Relaxed structures from a DFT study of one Ar atom in organosilicate glass (SiCOH) with CH2 as a quarter of its bridges (modelled as Si32C16O48H32)

They can include metastable forms, forms that only their symmetry keeps from distorting, and reference structures, such as a clean host or a free molecule. Many lattices were held, and may come from another functional. Learned potentials proposed many of the starting structures, and made any amorphous part.

A cell of the film with one added Ar (1 Ar, 16 C, 32 H, 48 O and 32 Si atoms), relaxed in r2SCAN+rVV10:
129
Lattice="11.7516 0.0653 0.281 0.067 12.158 -0.0849 0.2799 -0.0834 11.991" pbc="T T T"
H 5.139 3.312 0.152
O 7.239 6.001 0.171
H 4.811 8.001 0.159
C 4.559 11.661 0.173
H 5.151 0.377 0.343
Si 2.801 6.603 0.544
O 1.984 0.643 0.618
C 4.575 7.085 0.718
Si 8.141 7.22 0.759
C 5.241 4.075 0.936
O 7.26 10.425 0.91
Si 1.694 2.176 1.05
O 0.161 10.876 1.131
O 1.727 7.677 1.159
O 2.674 5.237 1.447
O 9.438 6.653 1.549
H 6.092 3.773 1.561
Si 10.306 11.136 1.564
H 9.376 1.285 1.807
O 0.276 2.219 1.793
H 4.756 7.294 1.777
O 7.172 7.983 1.842
Si 4.23 11.021 1.882
O 2.895 2.702 2.006
Si 3.713 4.111 1.99
O 2.697 10.531 2.002
Si 6.744 9.514 2.151
O 5.155 9.721 2.264
O 9.776 9.852 2.447
Si 1.149 10.732 2.439
C 9.824 0.574 2.514
Si 1.15 7.788 2.678
O 4.573 12.159 2.989
Si 10.039 6.515 3.062
O 11.619 6.879 3.094
O 0.717 9.294 3.088
H 9.063 0.366 3.278
Si 11.324 1.399 3.283
O 4.15 4.433 3.529
O 9.851 4.957 3.512
C 0.761 0.014 3.63
O 7.453 9.894 3.564
O 2.365 7.379 3.667
Si 9.017 9.442 3.826
H 1.704 0.508 3.897
C 9.126 7.639 4.217
H 8.097 7.261 4.296
H 0.426 11.803 4.5
Si 4.62 0.486 4.609
O 4.19 2.054 4.649
H 0.417 2.798 4.588
C 11.113 2.581 4.707
H 4.972 6.783 4.711
Si 4.705 3.566 4.777
O 6.335 3.582 4.805
H 7.063 0.747 4.9
Si 10.143 4.138 4.894
O 9.565 10.339 5.065
Si 2.616 7.081 5.237
H 9.599 7.504 5.199
H 6.552 11.323 5.325
C 6.254 0.238 5.439
O 3.563 11.874 5.441
H 10.849 1.98 5.589
O 1.797 5.709 5.552
C 4.408 6.982 5.633
O 8.763 3.771 5.658
O 10.935 5.21 5.853
H 4.731 7.963 6.005
Si 7.23 3.813 6.178
O 4.248 4.23 6.184
O 1.975 8.244 6.193
H 7.189 6.283 6.403
Si 0.528 5.282 6.464
O 11.172 8.897 6.614
Si 10.126 10.134 6.571
Si 4.858 5.63 6.817
O 2.04 1.439 6.921
C 6.718 5.443 6.931
O 10.93 11.503 6.944
Si 3.168 0.278 7.02
O 0.885 3.818 7.035
Si 6.157 0.847 7.209
Si 0.694 8.276 7.189
H 7.899 9.385 7.308
C 6.949 2.504 7.48
O 4.559 0.879 7.609
Si 0.989 2.383 7.704
C 0.313 6.565 7.78
C 8.775 9.824 7.803
O 2.668 11.229 7.837
H 7.942 2.298 7.911
O 11.265 1.76 7.99
H 7.058 5.482 7.974
O 6.932 11.955 8.173
H 6.374 2.972 8.294
O 4.135 5.84 8.266
Si 10.883 0.243 8.387
O 1.01 9.272 8.438
H 11.063 6.579 8.507
H 9.159 9.051 8.484
H 1.031 6.328 8.577
Si 8.235 11.271 8.831
Si 1.593 10.712 8.943
O 9.399 0.191 9.026
O 0.328 11.747 9.025
O 1.435 2.557 9.233
O 3.746 3.698 9.8
Si 4.039 5.302 9.796
Si 2.665 2.593 10.257
H 2.57 7.198 10.269
O 7.895 10.796 10.349
O 3.381 1.138 10.351
O 5.51 5.493 10.481
H 8.325 7.986 10.497
H 3.202 9.801 10.451
H 1.759 5.678 10.65
C 2.426 10.572 10.57
C 2.716 6.211 10.735
Ar 10.581 4.343 10.96
H 9.957 8.169 11.138
H 1.715 10.185 11.313
Si 3.255 12.054 11.337
C 8.895 8.304 11.382
H 5.391 10.842 11.57
O 2.008 2.99 11.687
Si 8.577 10.119 11.659
Si 5.914 5.608 12.076
O 9.944 10.908 12.062

A cell of the film with one added Ar (1 Ar, 16 C, 32 H, 48 O and 32 Si atoms), relaxed in r2SCAN+rVV10:
129
Lattice="11.7516 0.0653 0.281 0.067 12.158 -0.0849 0.2799 -0.0834 11.991" pbc="T T T"
H 5.134 3.312 0.154
O 7.236 6.002 0.172
H 4.809 8.002 0.157
C 4.559 11.666 0.174
H 5.15 0.383 0.345
Si 2.8 6.604 0.547
O 1.988 0.647 0.623
C 4.574 7.087 0.718
Si 8.141 7.219 0.759
C 5.239 4.076 0.938
O 7.263 10.425 0.907
Si 1.696 2.179 1.057
O 0.164 10.877 1.132
O 1.725 7.679 1.159
O 2.674 5.241 1.455
O 9.437 6.649 1.548
H 6.091 3.772 1.56
Si 10.308 11.136 1.564
H 9.378 1.284 1.806
O 0.277 2.22 1.797
H 4.756 7.296 1.777
O 7.173 7.984 1.842
Si 4.231 11.024 1.882
O 2.894 2.706 2.016
Si 3.714 4.114 1.996
O 2.699 10.531 2.002
Si 6.746 9.516 2.15
O 5.158 9.725 2.263
O 9.779 9.851 2.446
Si 1.152 10.734 2.44
C 9.826 0.574 2.514
Si 1.15 7.79 2.68
O 4.504 0.003 3.076
Si 10.039 6.515 3.062
O 11.619 6.882 3.095
O 0.719 9.296 3.09
H 9.063 0.365 3.277
Si 11.324 1.4 3.285
O 4.156 4.438 3.533
O 9.852 4.958 3.516
C 0.763 0.016 3.631
O 7.456 9.897 3.562
O 2.367 7.381 3.667
Si 9.019 9.442 3.825
H 1.706 0.512 3.896
C 9.125 7.639 4.216
H 8.097 7.262 4.296
H 0.431 11.805 4.502
Si 4.622 0.489 4.61
O 4.195 2.058 4.65
H 0.415 2.794 4.594
C 11.111 2.581 4.71
H 4.977 6.779 4.711
Si 4.71 3.569 4.782
O 6.339 3.586 4.812
H 7.065 0.747 4.897
Si 10.145 4.141 4.897
O 9.568 10.339 5.064
Si 2.621 7.083 5.236
H 9.599 7.505 5.198
H 6.553 11.323 5.323
C 6.257 0.238 5.438
O 3.564 11.881 5.444
H 10.843 1.979 5.591
O 1.802 5.711 5.551
C 4.413 6.982 5.633
O 8.766 3.779 5.666
O 10.941 5.212 5.853
H 4.737 7.964 6.002
Si 7.234 3.817 6.187
O 4.25 4.232 6.188
O 1.984 8.248 6.192
H 7.191 6.285 6.418
Si 0.533 5.286 6.465
O 11.18 8.899 6.609
Si 10.132 10.134 6.569
Si 4.859 5.632 6.82
O 2.049 1.446 6.933
C 6.717 5.444 6.942
O 10.933 11.504 6.942
Si 3.174 0.282 7.025
O 0.889 3.823 7.04
Si 6.163 0.846 7.208
Si 0.701 8.28 7.186
H 7.906 9.385 7.309
C 6.96 2.5 7.482
O 4.567 0.88 7.613
Si 0.99 2.388 7.709
C 0.317 6.571 7.779
C 8.783 9.823 7.803
O 2.674 11.232 7.84
H 7.957 2.287 7.9
O 11.269 1.76 7.983
H 7.051 5.482 7.987
O 6.938 11.951 8.169
H 6.396 2.963 8.307
O 4.131 5.845 8.267
Si 10.886 0.245 8.384
O 1.014 9.276 8.436
H 11.066 6.59 8.5
H 9.168 9.05 8.483
H 1.032 6.333 8.578
Si 8.241 11.271 8.83
Si 1.596 10.715 8.944
O 9.402 0.197 9.025
O 0.331 11.751 9.023
O 1.423 2.564 9.243
O 3.74 3.699 9.796
Ar 9.591 4.276 9.798
Si 4.036 5.303 9.796
Si 2.66 2.596 10.26
H 2.566 7.197 10.273
O 7.901 10.795 10.348
O 3.374 1.141 10.351
O 5.507 5.491 10.482
H 8.325 7.984 10.497
H 3.2 9.803 10.456
C 2.425 10.575 10.574
H 1.756 5.677 10.654
C 2.713 6.21 10.738
H 9.957 8.161 11.137
H 1.711 10.19 11.315
Si 3.254 12.058 11.34
C 8.896 8.301 11.381
H 5.393 10.848 11.571
O 2.013 2.995 11.694
Si 8.581 10.117 11.657
Si 5.911 5.608 12.076
O 9.948 10.905 12.06

A cell of the film with one added Ar (1 Ar, 16 C, 32 H, 48 O and 32 Si atoms), relaxed in r2SCAN+rVV10:
129
Lattice="11.7516 0.0653 0.281 0.067 12.158 -0.0849 0.2799 -0.0834 11.991" pbc="T T T"
H 5.149 3.315 0.142
H 4.806 8.005 0.148
O 7.237 6.013 0.151
C 4.557 11.657 0.174
H 5.149 0.373 0.345
Si 2.798 6.604 0.538
O 1.985 0.644 0.624
C 4.572 7.089 0.707
Si 8.141 7.223 0.755
C 5.247 4.079 0.926
O 7.254 10.424 0.912
Si 1.694 2.176 1.054
O 0.154 10.884 1.136
O 1.721 7.674 1.155
O 2.678 5.237 1.439
O 9.431 6.643 1.547
H 6.1 3.781 1.551
Si 10.299 11.148 1.573
H 9.354 1.29 1.85
O 0.28 2.218 1.804
H 4.754 7.297 1.766
O 7.17 7.981 1.84
Si 4.226 11.016 1.883
O 2.901 2.704 2.002
Si 3.72 4.113 1.982
O 2.693 10.529 2.002
Si 6.739 9.511 2.151
O 5.149 9.715 2.264
O 9.77 9.856 2.446
Si 1.145 10.732 2.441
C 9.823 0.577 2.541
Si 1.144 7.786 2.675
O 4.573 12.152 2.991
Si 10.034 6.512 3.061
O 11.614 6.877 3.09
O 0.712 9.292 3.084
H 9.079 0.356 3.319
Si 11.329 1.401 3.295
O 4.16 4.436 3.519
O 9.846 4.956 3.518
C 0.762 0.011 3.638
O 7.447 9.89 3.565
O 2.357 7.375 3.666
Si 9.012 9.443 3.825
H 1.708 0.501 3.906
C 9.124 7.64 4.215
H 8.096 7.261 4.298
H 0.427 11.798 4.507
Si 4.619 0.486 4.608
O 4.197 2.056 4.639
H 0.427 2.813 4.588
C 11.123 2.589 4.715
H 4.967 6.795 4.707
Si 4.712 3.568 4.769
O 6.341 3.583 4.804
H 7.063 0.735 4.907
Si 10.144 4.141 4.9
O 9.558 10.342 5.064
Si 2.61 7.086 5.237
H 9.601 7.506 5.196
H 6.54 11.317 5.336
C 6.249 0.233 5.446
O 3.556 11.883 5.44
H 10.867 1.991 5.602
O 1.795 5.714 5.563
C 4.403 6.989 5.631
O 8.766 3.77 5.667
O 10.933 5.217 5.855
H 4.724 7.968 6.008
Si 7.231 3.815 6.18
O 4.249 4.233 6.174
O 1.968 8.253 6.188
H 7.185 6.284 6.396
Si 0.522 5.292 6.472
O 11.165 8.907 6.613
Si 10.117 10.142 6.571
Si 4.855 5.632 6.81
O 2.032 1.455 6.91
C 6.714 5.447 6.927
O 10.918 11.511 6.944
Si 3.159 0.292 7.016
O 0.875 3.833 7.056
Si 6.148 0.851 7.213
Si 0.688 8.287 7.187
H 7.889 9.392 7.306
C 6.948 2.505 7.482
O 4.549 0.894 7.607
Si 0.981 2.389 7.705
C 0.298 6.58 7.781
C 8.765 9.831 7.802
O 2.655 11.249 7.838
H 7.942 2.293 7.908
O 11.258 1.765 7.987
H 7.052 5.492 7.971
O 6.915 11.96 8.185
H 6.38 2.974 8.3
O 4.127 5.838 8.258
Si 10.87 0.251 8.388
O 1.008 9.283 8.434
H 11.04 6.604 8.489
H 9.148 9.059 8.485
H 1.002 6.343 8.59
Si 8.223 11.277 8.834
Si 1.583 10.724 8.943
O 9.384 0.202 9.024
O 0.312 11.753 9.028
O 1.43 2.544 9.236
O 3.735 3.7 9.797
Si 4.031 5.303 9.788
Si 2.661 2.592 10.259
H 2.562 7.199 10.264
O 3.385 1.142 10.359
H 3.188 9.804 10.45
O 7.892 10.797 10.352
O 5.503 5.495 10.471
H 8.364 7.997 10.494
H 1.752 5.679 10.646
C 2.417 10.58 10.57
C 2.709 6.212 10.729
H 9.981 8.186 11.17
Ar 10.18 2.739 11.294
H 1.703 10.197 11.312
Si 3.254 12.056 11.341
C 8.912 8.315 11.391
H 5.39 10.84 11.57
O 2.001 2.99 11.689
Si 8.577 10.128 11.665
Si 5.912 5.614 12.064
O 9.933 10.933 12.071

A cell of the film with one added Ar (1 Ar, 16 C, 32 H, 48 O and 32 Si atoms), relaxed in r2SCAN+rVV10:
129
Lattice="11.7516 0.0653 0.281 0.067 12.158 -0.0849 0.2799 -0.0834 11.991" pbc="T T T"
H 5.142 3.313 0.102
H 4.814 8.002 0.099
C 4.557 11.645 0.135
H 5.157 0.355 0.297
Si 2.808 6.601 0.502
O 1.997 0.641 0.603
C 4.582 7.087 0.662
Si 8.149 7.215 0.719
C 5.25 4.076 0.887
O 7.265 10.419 0.875
Si 1.704 2.174 1.03
O 1.732 7.673 1.116
O 0.165 10.875 1.108
O 2.688 5.24 1.416
H 6.105 3.771 1.505
O 9.441 6.639 1.51
Si 10.31 11.133 1.539
H 4.768 7.299 1.72
H 9.379 1.28 1.791
O 0.289 2.213 1.777
O 7.178 7.975 1.803
Si 4.234 11.01 1.849
O 2.908 2.706 1.978
Si 3.73 4.113 1.952
O 2.702 10.52 1.973
Si 6.75 9.506 2.115
O 5.16 9.711 2.229
O 9.78 9.843 2.413
Si 1.155 10.724 2.413
C 9.831 0.568 2.494
Si 1.158 7.78 2.637
Si 10.048 6.504 3.022
O 4.58 12.147 2.957
O 11.628 6.87 3.051
O 0.722 9.283 3.055
H 9.075 0.358 3.262
Si 11.333 1.39 3.261
O 4.181 4.432 3.487
O 9.863 4.947 3.478
O 7.458 9.881 3.529
C 0.769 0.003 3.608
O 2.379 7.372 3.62
Si 9.022 9.429 3.791
H 1.713 0.495 3.877
C 9.134 7.625 4.178
H 8.107 7.245 4.26
H 0.432 11.791 4.477
Si 4.635 0.479 4.575
O 4.21 2.049 4.607
H 0.421 2.78 4.573
C 11.116 2.57 4.684
Si 4.728 3.56 4.737
H 4.991 6.763 4.671
O 6.356 3.577 4.776
H 7.082 0.732 4.858
Si 10.158 4.135 4.862
O 9.571 10.322 5.031
Si 2.635 7.074 5.188
H 9.61 7.491 5.159
H 6.563 11.314 5.293
C 6.272 0.23 5.402
O 3.583 11.871 5.416
O 1.822 5.698 5.503
H 10.842 1.972 5.565
O 8.779 3.785 5.638
C 4.424 6.972 5.59
O 10.962 5.205 5.811
H 4.752 7.954 5.956
O 4.261 4.22 6.141
O 1.992 8.237 6.143
Si 7.245 3.814 6.153
Si 0.557 5.272 6.42
H 7.194 6.283 6.39
Si 10.142 10.121 6.534
O 11.19 8.886 6.576
Si 4.862 5.62 6.779
O 2.064 1.422 6.913
C 6.721 5.439 6.909
O 10.943 11.495 6.894
Si 3.198 0.266 7.001
O 0.916 3.806 6.987
Si 0.716 8.266 7.146
Si 6.183 0.842 7.171
H 7.921 9.375 7.279
C 6.974 2.497 7.448
O 4.588 0.878 7.58
Si 1.006 2.377 7.671
C 0.343 6.553 7.737
C 8.798 9.813 7.773
O 2.717 11.21 7.821
O 11.282 1.754 7.939
H 7.969 2.291 7.874
H 7.051 5.474 7.956
O 6.96 11.946 8.129
O 4.121 5.818 8.221
Si 10.903 0.236 8.336
H 6.401 2.958 8.268
O 1.037 9.262 8.393
H 1.065 6.32 8.531
H 11.094 6.565 8.465
H 9.182 9.04 8.454
Si 8.259 11.265 8.796
Si 1.616 10.7 8.907
O 9.424 0.185 8.987
Ar 5.379 8.854 9.038
O 0.356 11.743 8.965
O 1.427 2.567 9.207
O 3.747 3.684 9.773
Si 4.038 5.289 9.755
Si 2.66 2.586 10.23
H 2.581 7.191 10.228
O 3.364 1.125 10.319
O 7.915 10.8 10.316
O 5.512 5.488 10.43
H 8.349 7.987 10.459
H 3.128 9.756 10.512
H 1.758 5.677 10.609
C 2.391 10.569 10.562
C 2.719 6.203 10.695
H 9.975 8.172 11.115
C 8.91 8.305 11.349
H 1.628 10.251 11.285
Si 3.248 12.045 11.312
H 5.379 10.818 11.532
Si 8.588 10.119 11.627
O 2.011 2.984 11.664
Si 5.92 5.609 12.023
O 9.951 10.911 12.035
O 7.524 5.921 12.108

A cell of the film with one added Ar (1 Ar, 16 C, 32 H, 48 O and 32 Si atoms), relaxed in r2SCAN+rVV10:
129
Lattice="11.7516 0.0653 0.281 0.067 12.158 -0.0849 0.2799 -0.0834 11.991" pbc="T T T"
O 7.264 6.059 0.138
H 4.825 8.029 0.151
C 4.551 11.697 0.187
H 5.126 0.425 0.364
O 1.97 0.664 0.629
Si 2.83 6.622 0.566
C 4.603 7.114 0.716
Si 8.177 7.269 0.739
C 5.244 4.096 0.892
O 7.294 10.499 0.911
Si 1.703 2.201 1.058
O 0.174 10.927 1.124
O 1.768 7.712 1.17
H 6.105 3.698 1.441
O 2.711 5.268 1.489
Si 10.322 11.204 1.546
O 9.451 6.683 1.556
H 9.412 1.36 1.789
O 0.301 2.27 1.827
H 4.796 7.33 1.772
O 7.21 8.06 1.795
Si 4.228 11.04 1.889
O 2.932 2.708 1.982
Si 3.745 4.118 1.997
O 2.699 10.534 2.002
Si 6.777 9.575 2.142
O 5.185 9.761 2.26
O 9.79 9.925 2.431
Si 1.152 10.764 2.436
C 9.839 0.637 2.498
Si 1.169 7.826 2.68
O 4.467 0.007 3.101
Si 10.072 6.554 3.064
O 11.658 6.892 3.07
O 0.702 9.326 3.075
H 9.061 0.429 3.245
Si 11.333 1.439 3.298
Ar 6.865 5.607 3.287
O 9.884 5.001 3.533
C 0.77 0.045 3.633
O 4.164 4.374 3.551
O 7.483 9.921 3.566
O 2.37 7.444 3.695
Si 9.06 9.507 3.821
H 1.713 0.545 3.89
C 9.244 7.721 4.241
H 8.243 7.351 4.484
H 0.449 11.833 4.508
Si 4.554 0.466 4.644
H 0.396 2.831 4.627
O 4.026 2.007 4.699
C 11.096 2.606 4.73
H 4.928 6.8 4.736
Si 4.616 3.49 4.831
H 7.003 0.75 4.904
O 6.234 3.365 4.927
Si 10.11 4.156 4.91
O 9.591 10.416 5.062
H 9.838 7.642 5.161
Si 2.585 7.111 5.262
H 6.495 11.327 5.338
C 6.203 0.244 5.455
O 1.722 5.755 5.531
O 3.532 11.819 5.489
H 10.826 1.996 5.604
O 8.694 3.77 5.601
C 4.37 6.977 5.664
O 10.865 5.207 5.921
H 4.699 7.946 6.061
Si 7.193 3.739 6.217
O 4.153 4.221 6.2
O 1.971 8.267 6.243
H 7.137 6.209 6.379
Si 0.49 5.302 6.481
O 11.181 8.935 6.611
Si 10.141 10.178 6.569
Si 4.804 5.605 6.822
O 2.014 1.433 6.936
C 6.66 5.383 6.923
O 0.892 3.838 7.027
O 10.949 11.537 6.966
Si 3.139 0.269 7.051
Si 6.13 0.831 7.234
Si 0.675 8.3 7.218
H 7.919 9.399 7.289
C 6.989 2.45 7.544
O 4.531 0.886 7.63
Si 0.985 2.407 7.711
C 0.287 6.585 7.802
C 8.788 9.844 7.79
H 7.989 2.198 7.929
O 2.635 11.239 7.887
O 11.255 1.795 8.023
H 7.001 5.447 7.965
O 6.891 11.909 8.175
O 4.099 5.837 8.277
Si 10.869 0.276 8.409
H 6.464 2.919 8.39
H 11.041 6.599 8.535
H 9.18 9.07 8.466
O 0.963 9.292 8.477
H 1.011 6.35 8.595
Si 8.224 11.276 8.823
O 9.366 0.224 9.008
Si 1.553 10.728 8.987
O 0.294 11.773 9.068
O 1.447 2.605 9.232
O 3.771 3.705 9.834
Si 4.041 5.314 9.812
Si 2.667 2.612 10.267
H 2.57 7.198 10.297
O 7.901 10.809 10.345
O 3.361 1.148 10.358
O 5.522 5.535 10.467
H 8.424 8.039 10.476
H 3.192 9.822 10.452
C 2.41 10.582 10.601
H 1.768 5.677 10.693
C 2.724 6.213 10.764
H 10.032 8.247 11.171
C 8.959 8.358 11.381
H 1.724 10.181 11.358
Si 3.241 12.071 11.352
H 5.4 10.892 11.581
O 2.001 3.013 11.693
Si 8.605 10.168 11.658
O 9.966 10.977 12.041
H 5.327 3.301 12.067
Si 5.94 5.646 12.06

A cell of the film (16 C, 32 H, 48 O and 32 Si atoms), relaxed in r2SCAN+rVV10:
128
Lattice="11.7516 0.0653 0.281 0.067 12.158 -0.0849 0.2799 -0.0834 11.991" pbc="T T T"
H 5.142 3.316 0.158
O 7.234 6.011 0.171
H 4.8 8.006 0.16
C 4.557 11.666 0.173
H 5.148 0.383 0.344
Si 2.795 6.603 0.546
O 1.986 0.646 0.618
C 4.568 7.09 0.719
Si 8.138 7.227 0.762
C 5.24 4.082 0.941
O 7.257 10.43 0.91
Si 1.697 2.178 1.052
O 0.159 10.88 1.133
O 1.719 7.678 1.155
O 2.67 5.241 1.455
H 6.091 3.784 1.567
O 9.434 6.657 1.55
Si 10.304 11.14 1.568
H 9.375 1.288 1.812
O 0.279 2.22 1.794
H 4.748 7.299 1.778
O 7.169 7.989 1.845
Si 4.227 11.026 1.881
O 2.896 2.704 2.01
Si 3.712 4.115 1.995
O 2.696 10.532 1.999
Si 6.742 9.521 2.153
O 5.153 9.729 2.268
Si 1.149 10.735 2.439
C 9.825 0.578 2.518
O 9.776 9.855 2.451
Si 1.148 7.792 2.678
O 4.498 0.009 3.072
Si 10.037 6.519 3.063
O 11.617 6.884 3.097
O 0.717 9.297 3.088
H 9.065 0.37 3.284
Si 11.326 1.402 3.284
O 4.149 4.436 3.533
O 9.849 4.962 3.515
C 0.762 0.016 3.63
O 7.452 9.9 3.566
O 2.368 7.384 3.661
Si 9.015 9.445 3.829
H 1.706 0.509 3.899
C 9.123 7.641 4.218
H 8.094 7.263 4.297
H 0.426 11.805 4.5
Si 4.619 0.49 4.608
H 0.418 2.802 4.586
O 4.186 2.057 4.654
C 11.114 2.584 4.707
H 4.979 6.781 4.71
Si 4.704 3.568 4.781
O 6.333 3.583 4.809
H 7.064 0.753 4.889
Si 10.144 4.141 4.895
O 9.563 10.337 5.071
Si 2.621 7.082 5.23
H 9.596 7.507 5.2
H 6.555 11.328 5.316
C 6.257 0.242 5.431
O 3.568 11.873 5.442
O 1.802 5.708 5.54
H 10.851 1.983 5.59
C 4.412 6.983 5.631
O 8.764 3.776 5.66
O 10.94 5.21 5.853
H 4.734 7.964 6.002
Si 7.231 3.815 6.181
O 4.248 4.232 6.189
O 1.981 8.243 6.189
H 7.19 6.284 6.406
Si 0.538 5.279 6.457
O 11.178 8.89 6.611
Si 10.132 10.128 6.573
Si 4.858 5.632 6.818
O 2.053 1.434 6.932
C 6.717 5.445 6.934
O 10.938 11.496 6.943
Si 3.178 0.271 7.024
O 0.898 3.813 7.021
Si 6.166 0.845 7.203
Si 0.701 8.272 7.186
H 7.911 9.373 7.323
C 6.954 2.503 7.48
O 4.571 0.87 7.612
Si 0.997 2.382 7.702
C 0.327 6.558 7.777
C 8.788 9.817 7.811
O 2.679 11.22 7.838
H 7.946 2.298 7.911
O 11.274 1.755 7.981
H 7.055 5.485 7.977
O 6.949 11.949 8.156
H 6.377 2.967 8.295
O 4.133 5.844 8.267
Si 10.892 0.24 8.383
O 1.015 9.268 8.435
H 11.081 6.569 8.509
H 9.177 9.05 8.496
H 1.053 6.323 8.567
Si 8.246 11.27 8.83
Si 1.599 10.706 8.942
O 9.409 0.192 9.025
O 0.337 11.746 9.021
O 1.43 2.569 9.234
O 3.747 3.698 9.797
Si 4.037 5.303 9.796
O 3.373 1.137 10.344
Si 2.664 2.595 10.255
H 2.564 7.195 10.272
O 7.898 10.803 10.349
O 5.506 5.496 10.484
H 8.327 7.993 10.5
H 3.202 9.797 10.459
C 2.426 10.569 10.573
H 1.755 5.674 10.651
C 2.711 6.207 10.736
H 9.957 8.174 11.146
H 1.712 10.186 11.314
Si 3.253 12.055 11.336
C 8.894 8.311 11.386
H 5.392 10.848 11.571
O 2.015 2.993 11.689
Si 8.576 10.125 11.661
Si 5.909 5.615 12.078
O 9.942 10.913 12.065

A cell of the film with one added Ar (1 Ar, 16 C, 32 H, 48 O and 32 Si atoms), relaxed in r2SCAN+rVV10:
129
Lattice="12.08 0.0068 0.0927 0.0092 11.5785 -0.2185 0.0942 -0.2168 11.8765" pbc="T T T"
O 8.8 7.125 0.032
O 11.398 1.348 0.062
O 8.53 0.614 0.191
H 10.278 3.935 0.346
O 2.387 2.033 0.394
H 1.254 9.547 0.405
C 6.631 5.415 0.461
Si 8.488 5.622 0.655
H 3.86 6.67 0.748
O 11.195 7.985 0.725
Si 3.254 0.815 1.03
Si 1.515 3.267 0.993
O 4.725 1.328 1.406
H 2.475 8.95 1.526
C 1.444 9.314 1.451
Si 11.394 1.45 1.683
O 7.143 2.213 1.718
Si 8.266 1.02 1.751
C 4.007 6.448 1.816
O 1.075 6.529 1.834
Si 0.255 7.954 1.815
O 0.315 2.691 1.91
O 2.414 4.208 1.909
H 6.869 10.654 1.911
Si 5.541 5.377 1.979
O 11.976 0.055 2.269
O 5.168 3.816 2.31
H 4.237 7.406 2.302
O 2.538 0.27 2.38
Si 5.653 2.275 2.375
Si 2.404 5.745 2.4
C 9.102 5.779 2.426
H 9.666 6.72 2.418
Si 1.266 10.867 2.406
C 9.786 1.778 2.477
H 9.613 2.861 2.484
C 7.613 11.175 2.535
H 9.837 5.003 2.675
H 8.416 10.449 2.726
O 6.362 5.989 3.266
H 9.882 1.478 3.53
H 10.671 8.898 3.47
C 11.564 8.265 3.58
Si 7.889 5.849 3.825
O 2.279 5.617 4.018
H 11.245 7.323 4.046
O 1.147 10.558 4
C 5.695 1.596 4.093
H 4.801 10.219 4.147
Si 6.758 0.069 4.356
H 4.677 1.405 4.458
O 8.051 4.408 4.612
O 2.089 8.181 4.57
Si 0.717 9.103 4.609
H 6.21 9.274 4.577
H 6.096 2.398 4.729
H 7.903 8.182 4.67
C 5.711 10.232 4.77
C 8.167 7.202 5.084
Si 2.202 6.684 5.205
H 9.255 7.246 5.266
O 7.969 0.355 5.464
O 0.88 6.466 6.125
O 3.507 6.53 6.12
Si 8.363 4.125 6.173
H 0.555 1.813 6.254
H 0.824 3.551 6.445
O 9.974 4.003 6.415
C 0.154 9.233 6.362
H 11.219 9.655 6.499
Si 5.086 10.234 6.5
O 7.694 2.713 6.605
Si 8.361 1.239 6.755
Si 7.474 6.897 6.794
O 4.075 8.991 6.782
O 9.968 1.444 6.927
C 0.431 2.656 6.946
Ar 4.73 3.808 6.886
H 0.823 9.926 6.892
O 4.259 0.04 6.988
O 5.878 7.108 6.955
O 7.724 5.303 7.057
Si 4.335 7.438 7.16
Si 0.251 7.565 7.167
Si 10.704 2.861 7.339
O 10.883 6.986 7.637
H 8.561 8.899 7.675
O 6.236 10.142 7.674
O 7.855 0.577 8.123
C 8.296 7.923 8.097
O 2.872 1.784 8.303
Si 3.856 0.529 8.494
Si 1.39 2.4 8.501
O 1.23 7.679 8.451
O 3.813 7.134 8.672
Si 6.797 11.26 8.732
Si 9.757 7.098 8.801
O 10.358 3.217 8.909
H 7.559 8.112 8.886
H 10.602 10.354 9.033
O 3.034 10.885 8.968
O 1.659 3.874 9.131
H 9.956 0.411 9.201
H 5.768 1.838 9.332
O 9.288 5.619 9.274
C 5.404 0.812 9.48
O 0.556 1.426 9.501
Si 2.433 7.414 9.487
C 10.375 11.228 9.658
O 7.622 10.522 9.931
Si 10.204 4.47 9.955
O 10.467 7.886 10.047
O 11.654 5.216 10.114
Si 1.106 4.813 10.315
O 2.045 6.139 10.421
O 2.636 8.73 10.414
Si 2.503 10.346 10.387
H 5.189 0.701 10.548
Si 11.913 0.361 10.575
O 0.948 10.765 10.592
Si 8.991 10.782 10.813
H 8.853 3.165 11.533
C 9.518 4.036 11.61
Si 10.032 8.008 11.608
O 3.414 10.988 11.579
O 1.066 3.95 11.664
H 6.417 6.04 11.701
O 9.38 9.493 11.747
H 6.518 4.289 11.758
